Relaxed structures: Pbcn AlTaO4(010) on P42/mnm SnO2(100)

3 cells of AlTaO4(010) on 4 of SnO2(100), with [001] along [010]; the film is strained by +0.1% and −4.2% in the plane and +2.0% along its normal. The learned potential PET-MAD placed the film on the substrate, for up to three pairs of terminations. DFT then relaxed up to 6 Å on each side of the interface, with the rest of the substrate held and the rest of the film rigid, and the same atoms of each slab alone.

The interface (24 Al, 160 O, 32 Sn and 24 Ta atoms), relaxed in r2SCAN+rVV10:
240
Lattice="0 4.7519 0 -12.8193 0 0 0 0 56" pbc="T T F"
O -9.615 1.725 7.09
O -6.411 1.725 7.09
O -3.206 1.725 7.09
O -0.001 1.725 7.09
Sn -11.218 2.321 8.124
Sn -8.013 2.321 8.124
Sn -4.808 2.321 8.124
Sn -1.603 2.321 8.124
O -9.614 3.425 8.984
O -6.41 3.425 8.984
O -3.205 3.425 8.984
O 0 3.425 8.984
O -11.218 0.973 9.642
O -8.013 0.973 9.642
O -4.809 0.973 9.642
O -1.604 0.973 9.642
Sn -9.616 0.005 10.526
Sn -6.411 0.005 10.526
Sn -3.206 0.005 10.526
Sn -0.001 0.005 10.526
O -11.218 3.822 11.434
O -8.013 3.822 11.434
O -4.809 3.822 11.434
O -1.604 3.822 11.434
O -9.614 1.451 11.985
O -6.41 1.451 11.985
O -3.205 1.451 11.985
O 0 1.451 11.985
Sn -11.217 2.376 12.898
Sn -8.012 2.376 12.898
Sn -4.807 2.376 12.898
Sn -1.602 2.376 12.898
O -9.614 3.3 13.822
O -6.41 3.3 13.822
O -3.205 3.3 13.822
O 0 3.3 13.822
O -11.217 0.923 14.351
O -8.012 0.923 14.351
O -4.807 0.923 14.351
O -1.602 0.923 14.351
Sn -9.614 0 15.274
Sn -6.41 0 15.274
Sn -3.205 0 15.274
Sn 0 0 15.274
O -11.217 3.828 16.198
O -8.012 3.828 16.198
O -4.807 3.828 16.198
O -1.602 3.828 16.198
O -9.614 1.452 16.727
O -6.41 1.452 16.727
O -3.205 1.452 16.727
O 0 1.452 16.727
Sn -11.217 2.376 17.65
Sn -8.012 2.376 17.65
Sn -4.807 2.376 17.65
Sn -1.602 2.376 17.65
O -9.614 3.3 18.574
O -6.41 3.3 18.574
O -3.205 3.3 18.574
O 0 3.3 18.574
O -11.217 0.923 19.103
O -8.012 0.923 19.103
O -4.807 0.923 19.103
O -1.602 0.923 19.103
Sn -9.614 0 20.026
Sn -6.41 0 20.026
Sn -3.205 0 20.026
Sn 0 0 20.026
O -8.022 3.786 20.841
O -11.235 3.805 20.9
O -4.782 3.781 20.882
O -1.593 3.812 20.972
O -9.636 1.399 21.525
O -6.4 1.375 21.522
O -3.168 1.415 21.551
O -0.022 1.437 21.561
Sn -8.024 2.418 22.315
Sn -11.246 2.412 22.4
Sn -4.772 2.36 22.38
Sn -1.594 2.404 22.529
O -6.386 3.436 22.982
O -9.639 3.445 23.102
O -3.231 3.374 23.316
O -12.778 3.402 23.381
O -7.973 1.161 23.9
O -4.808 1.002 23.997
O -11.208 1.11 24.009
O -1.62 1.049 24.119
Sn -6.452 4.663 24.545
Sn -9.514 0.049 24.621
Sn -12.751 0.028 24.939
Sn -3.297 4.645 24.948
O -7.991 3.661 25.239
O -5.064 3.501 25.419
O -1.605 3.748 25.607
O -10.905 4 25.744
O -4.03 0.197 26.939
O -0.097 0.267 27.034
O -8.808 0.317 27.113
O -6.511 2.021 27.058
O -10.812 2.027 27.215
Al -5.382 3.453 27.222
O -2.227 2.071 27.28
Al -9.921 3.597 27.317
Al -1.261 3.564 27.383
Ta -7.632 1.189 28.282
Ta -11.875 1.206 28.436
Ta -3.298 1.181 28.451
O -6.33 4.4 28.468
O -4.488 2.732 28.602
O -8.787 2.786 28.566
O -0.216 2.779 28.652
O -10.777 4.347 28.704
O -2.122 4.375 28.715
O -8.548 0.369 30.042
O -6.638 1.992 30.027
O -4.316 0.392 30.097
O -0.048 0.401 30.132
O -10.877 1.957 30.079
O -2.333 1.973 30.107
Ta -9.703 3.557 30.289
Ta -5.483 3.556 30.262
Ta -1.169 3.564 30.353
Al -7.588 1.181 31.444
Al -11.844 1.172 31.489
Al -3.334 1.183 31.487
O -4.342 2.744 31.547
O -8.59 2.722 31.579
O -0.031 2.722 31.602
O -10.845 4.37 31.575
O -6.59 4.381 31.559
O -2.326 4.382 31.6
O -8.601 0.352 32.881
O -4.328 0.352 32.881
O -0.055 0.352 32.881
O -10.852 2.004 32.881
O -6.579 2.004 32.881
O -2.306 2.004 32.881
Al -11.863 3.554 32.973
Al -7.59 3.554 32.973
Al -3.317 3.554 32.973
Ta -9.727 1.176 34.176
Ta -5.454 1.176 34.176
Ta -1.181 1.176 34.176
O -8.572 2.767 34.373
O -4.299 2.767 34.373
O -0.026 2.767 34.373
O -10.881 4.338 34.373
O -6.608 4.338 34.373
O -2.335 4.338 34.373
O -8.747 0.392 35.828
O -4.474 0.392 35.828
O -0.201 0.392 35.828
O -10.71 1.962 35.827
O -6.437 1.962 35.827
O -2.164 1.962 35.827
Ta -11.868 3.55 36.025
Ta -7.595 3.55 36.025
Ta -3.321 3.55 36.025
Al -9.729 1.176 37.228
Al -5.456 1.176 37.228
Al -1.183 1.176 37.228
O -8.716 2.725 37.322
O -4.443 2.725 37.322
O -0.17 2.725 37.322
O -10.739 4.376 37.317
O -6.466 4.376 37.317
O -2.192 4.376 37.317
O -8.717 0.35 38.621
O -4.444 0.35 38.621
O -0.171 0.35 38.621
O -10.738 2.001 38.623
O -6.465 2.001 38.623
O -2.192 2.001 38.623
Al -9.728 3.552 38.714
Al -5.455 3.552 38.714
Al -1.182 3.552 38.714
Ta -11.867 1.177 39.917
Ta -7.594 1.177 39.917
Ta -3.321 1.177 39.917
O -8.746 2.769 40.114
O -4.473 2.769 40.114
O -0.2 2.769 40.114
O -10.71 4.339 40.114
O -6.437 4.339 40.114
O -2.164 4.339 40.114
O -8.572 0.393 41.569
O -4.298 0.393 41.569
O -0.025 0.393 41.569
O -10.88 1.961 41.568
O -6.606 1.961 41.568
O -2.333 1.961 41.568
Ta -9.727 3.555 41.765
Ta -5.454 3.555 41.765
Ta -1.181 3.555 41.765
Al -11.863 1.178 42.969
Al -7.59 1.178 42.969
Al -3.316 1.178 42.969
O -8.603 2.728 43.06
O -4.33 2.728 43.06
O -0.057 2.728 43.06
O -10.851 4.381 43.062
O -6.578 4.381 43.062
O -2.305 4.381 43.062
O -8.594 0.348 44.355
O -4.321 0.348 44.355
O -0.048 0.348 44.355
O -10.861 2.01 44.355
O -6.588 2.01 44.355
O -2.315 2.01 44.355
Al -11.865 3.555 44.496
Al -7.592 3.555 44.496
Al -3.318 3.555 44.496
Ta -9.729 1.176 45.598
Ta -5.456 1.176 45.598
Ta -1.183 1.176 45.598
O -8.554 2.732 45.898
O -4.281 2.732 45.898
O -0.008 2.732 45.898
O -10.902 4.376 45.896
O -6.629 4.376 45.896
O -2.356 4.376 45.896
O -8.787 0.303 47.289
O -4.514 0.303 47.289
O -0.241 0.303 47.289
O -10.672 2.052 47.29
O -6.399 2.052 47.29
O -2.126 2.052 47.29
Ta -11.87 3.549 47.659
Ta -7.597 3.549 47.659
Ta -3.324 3.549 47.659
Al -9.732 1.175 48.496
Al -5.459 1.175 48.496
Al -1.185 1.175 48.496
O -8.609 2.503 48.88
O -4.336 2.503 48.88
O -0.063 2.503 48.88
O -10.857 4.599 48.877
O -6.584 4.599 48.877
O -2.311 4.599 48.877

The strained slab of Pbcn AlTaO4(010) alone (24 Al, 96 O and 24 Ta atoms), relaxed in r2SCAN+rVV10:
144
Lattice="0 4.7519 0 -12.8193 0 0 0 0 35.84" pbc="T T F"
O -8.602 0.143 7.016
O -4.329 0.143 7.016
O -0.056 0.143 7.016
O -10.842 2.244 7.017
O -6.569 2.244 7.017
O -2.296 2.244 7.017
Al -9.722 3.569 7.402
Al -5.449 3.569 7.402
Al -1.176 3.569 7.402
Ta -11.859 1.193 8.229
Ta -7.586 1.193 8.229
Ta -3.313 1.193 8.229
O -8.777 2.698 8.614
O -4.504 2.698 8.614
O -0.231 2.698 8.614
O -10.665 4.442 8.614
O -6.392 4.442 8.614
O -2.119 4.442 8.614
O -8.548 0.375 9.997
O -4.275 0.375 9.997
O -0.002 0.375 9.997
O -10.894 2.014 9.997
O -6.621 2.014 9.997
O -2.348 2.014 9.997
Ta -9.721 3.57 10.295
Ta -5.448 3.57 10.295
Ta -1.175 3.57 10.295
Al -11.857 1.195 11.39
Al -7.584 1.195 11.39
Al -3.311 1.195 11.39
O -8.587 2.737 11.545
O -4.314 2.737 11.545
O -0.041 2.737 11.545
O -10.854 4.404 11.545
O -6.581 4.404 11.545
O -2.308 4.404 11.545
O -8.594 0.368 12.83
O -4.321 0.368 12.83
O -0.048 0.368 12.83
O -10.845 2.02 12.83
O -6.572 2.02 12.83
O -2.299 2.02 12.83
Al -11.856 3.57 12.922
Al -7.583 3.57 12.922
Al -3.31 3.57 12.922
Ta -9.72 1.192 14.126
Ta -5.447 1.192 14.126
Ta -1.174 1.192 14.126
O -8.565 2.783 14.322
O -4.292 2.783 14.322
O -0.019 2.783 14.322
O -10.874 4.354 14.322
O -6.601 4.354 14.322
O -2.328 4.354 14.322
O -8.74 0.408 15.778
O -4.467 0.408 15.778
O -0.194 0.408 15.778
O -10.704 1.979 15.777
O -6.431 1.979 15.777
O -2.158 1.979 15.777
Ta -11.861 3.567 15.974
Ta -7.588 3.567 15.974
Ta -3.315 3.567 15.974
Al -9.723 1.192 17.177
Al -5.449 1.192 17.177
Al -1.176 1.192 17.177
O -8.709 2.741 17.271
O -4.436 2.741 17.271
O -0.163 2.741 17.271
O -10.732 4.392 17.267
O -6.459 4.392 17.267
O -2.186 4.392 17.267
O -8.71 0.366 18.57
O -4.437 0.366 18.57
O -0.164 0.366 18.57
O -10.731 2.017 18.573
O -6.458 2.017 18.573
O -2.185 2.017 18.573
Al -9.722 3.568 18.663
Al -5.449 3.568 18.663
Al -1.175 3.568 18.663
Ta -11.86 1.193 19.866
Ta -7.587 1.193 19.866
Ta -3.314 1.193 19.866
O -8.739 2.785 20.063
O -4.466 2.785 20.063
O -0.193 2.785 20.063
O -10.704 4.355 20.063
O -6.431 4.355 20.063
O -2.158 4.355 20.063
O -8.565 0.409 21.518
O -4.292 0.409 21.518
O -0.019 0.409 21.518
O -10.873 1.978 21.517
O -6.6 1.978 21.517
O -2.327 1.978 21.517
Ta -9.721 3.571 21.714
Ta -5.447 3.571 21.714
Ta -1.174 3.571 21.714
Al -11.856 1.194 22.918
Al -7.583 1.194 22.918
Al -3.31 1.194 22.918
O -8.596 2.745 23.009
O -4.323 2.745 23.009
O -0.05 2.745 23.009
O -10.845 4.397 23.012
O -6.571 4.397 23.012
O -2.298 4.397 23.012
O -8.587 0.365 24.305
O -4.314 0.365 24.305
O -0.041 0.365 24.305
O -10.855 2.027 24.304
O -6.582 2.027 24.304
O -2.308 2.027 24.304
Al -11.858 3.571 24.446
Al -7.585 3.571 24.446
Al -3.312 3.571 24.446
Ta -9.722 1.192 25.547
Ta -5.449 1.192 25.547
Ta -1.176 1.192 25.547
O -8.547 2.749 25.847
O -4.274 2.749 25.847
O -0.001 2.749 25.847
O -10.895 4.392 25.845
O -6.622 4.392 25.845
O -2.349 4.392 25.845
O -8.78 0.32 27.238
O -4.507 0.32 27.238
O -0.234 0.32 27.238
O -10.666 2.068 27.239
O -6.393 2.068 27.239
O -2.12 2.068 27.239
Ta -11.863 3.566 27.608
Ta -7.59 3.566 27.608
Ta -3.317 3.566 27.608
Al -9.725 1.191 28.445
Al -5.452 1.191 28.445
Al -1.179 1.191 28.445
O -8.602 2.519 28.829
O -4.329 2.519 28.829
O -0.056 2.519 28.829
O -10.851 4.616 28.826
O -6.577 4.616 28.826
O -2.304 4.616 28.826
